Relaxed point defects in SiC20Al28 (R-3)

Each is one defect in a periodic cell, named by the atoms that it adds and removes. Nearby atoms may have rearranged, and its site needn't be the most stable one. Unless it was free, the lattice is the bulk crystal's, which may come from another functional.

One interstitial H atom (Al28C20HSi, charge +1), relaxed in r2SCAN:
50
Lattice="-4.4647 -7.7331 0 -8.9294 0 0 -4.4647 -2.5777 -8.3639" pbc="T T T"
C -15.259 -8.03 -8.361
C -9.59 -6.923 -8.352
C -7.038 -4.852 -8.363
C -10.131 -3.685 -8.355
Al -10.355 -8.66 -7.362
Al -13.378 -7.737 -7.38
Al -14.085 -4.625 -7.36
Al -8.282 -3.332 -7.36
Al -15.705 -9.896 -7.345
Al -7.642 -6.58 -7.334
Al -10.814 -5.509 -7.341
C -10.225 -8.794 -5.45
C -13.386 -7.736 -5.429
C -7.658 -6.615 -5.424
C -10.863 -5.509 -5.409
C -5.104 -4.419 -5.442
C -8.295 -3.321 -5.442
Al -4.449 -2.545 -5.436
C -11.446 -2.179 -5.439
Al -12.115 -9.23 -5.105
Al -15.301 -8.082 -5.088
Al -9.571 -6.984 -5.102
Al -12.773 -5.908 -5.134
Al -7.025 -4.792 -5.108
Al -10.205 -3.677 -5.1
Al -5.122 -4.264 -3.39
Al -7.667 -6.635 -3.292
Al -10.84 -5.529 -3.303
Al -8.297 -3.359 -3.296
Al -2.579 -2.227 -3.325
Al -5.696 -1.137 -3.333
Al -13.373 -7.867 -3.225
C -6.39 -8.128 -2.96
C -6.989 -4.816 -2.951
C -7.602 -1.559 -2.966
C -9.594 -7.01 -2.949
C -12.828 -5.892 -2.918
C -10.222 -3.711 -2.948
C -4.44 -2.56 -2.894
H -4.975 -6.068 -2.673
Al -9.559 -6.99 -1.029
Al -7.046 -4.784 -1.028
Al -10.203 -3.703 -1.025
Al -4.466 -2.58 -0.978
Al -7.493 -1.634 -1.045
Al -2.118 -0.437 -1.046
Al -3.728 -5.66 -0.94
Si -13.383 -7.728 -0.009
C -7.723 -6.629 -0.017
C -8.254 -3.376 -0.001

One interstitial H atom (Al28C20HSi, charge -1), loosely relaxed in r2SCAN:
50
Lattice="-4.4647 -7.7331 0 -8.9294 0 0 -4.4647 -2.5777 -8.3639" pbc="T T T"
Si -13.347 -2.577 -8.343
Al -10.343 -8.681 -7.363
Al -13.446 -7.868 -7.366
Al -7.631 -6.596 -7.377
Al -10.813 -5.519 -7.38
Al -14.079 -4.641 -7.359
Al -15.604 -9.855 -7.312
Al -8.429 -3.163 -7.338
H -14.01 -9.578 -6.977
C -10.232 -8.788 -5.44
C -13.395 -7.698 -5.424
C -7.651 -6.614 -5.445
C -10.841 -5.499 -5.45
C -5.105 -4.433 -5.439
C -8.272 -3.313 -5.42
C -11.476 -2.18 -5.404
Al -4.47 -2.568 -5.287
Al -12.14 -9.185 -5.058
Al -15.292 -8.084 -5.057
Al -9.561 -6.976 -5.111
Al -12.751 -5.903 -5.081
Al -7.018 -4.786 -5.112
Al -10.2 -3.673 -5.081
Al -7.65 -6.632 -3.281
Al -10.837 -5.521 -3.295
Al -5.102 -4.402 -3.314
Al -8.281 -3.337 -3.301
Al -2.578 -2.23 -3.31
Al -5.712 -1.127 -3.314
Al -13.39 -7.737 -3.124
C -9.567 -7.007 -2.971
C -12.748 -5.874 -2.957
C -10.196 -3.696 -2.96
C -7.627 -1.517 -2.962
C -6.401 -8.132 -2.94
C -7.006 -4.809 -2.948
C -4.465 -2.598 -2.937
Al -9.582 -6.984 -1.06
Al -3.78 -5.682 -1.042
Al -7.055 -4.799 -1.025
Al -10.194 -3.697 -1.035
Al -4.459 -2.581 -0.998
Al -7.503 -1.651 -1.047
Al -2.102 -0.443 -1.013
C -7.668 -6.611 -0.09
C -10.834 -5.423 -0.076
C -5.683 -1.163 -0.095
C -5.13 -4.36 -0.008
C -8.265 -3.391 -0.023
C -2.567 -2.282 -0.03
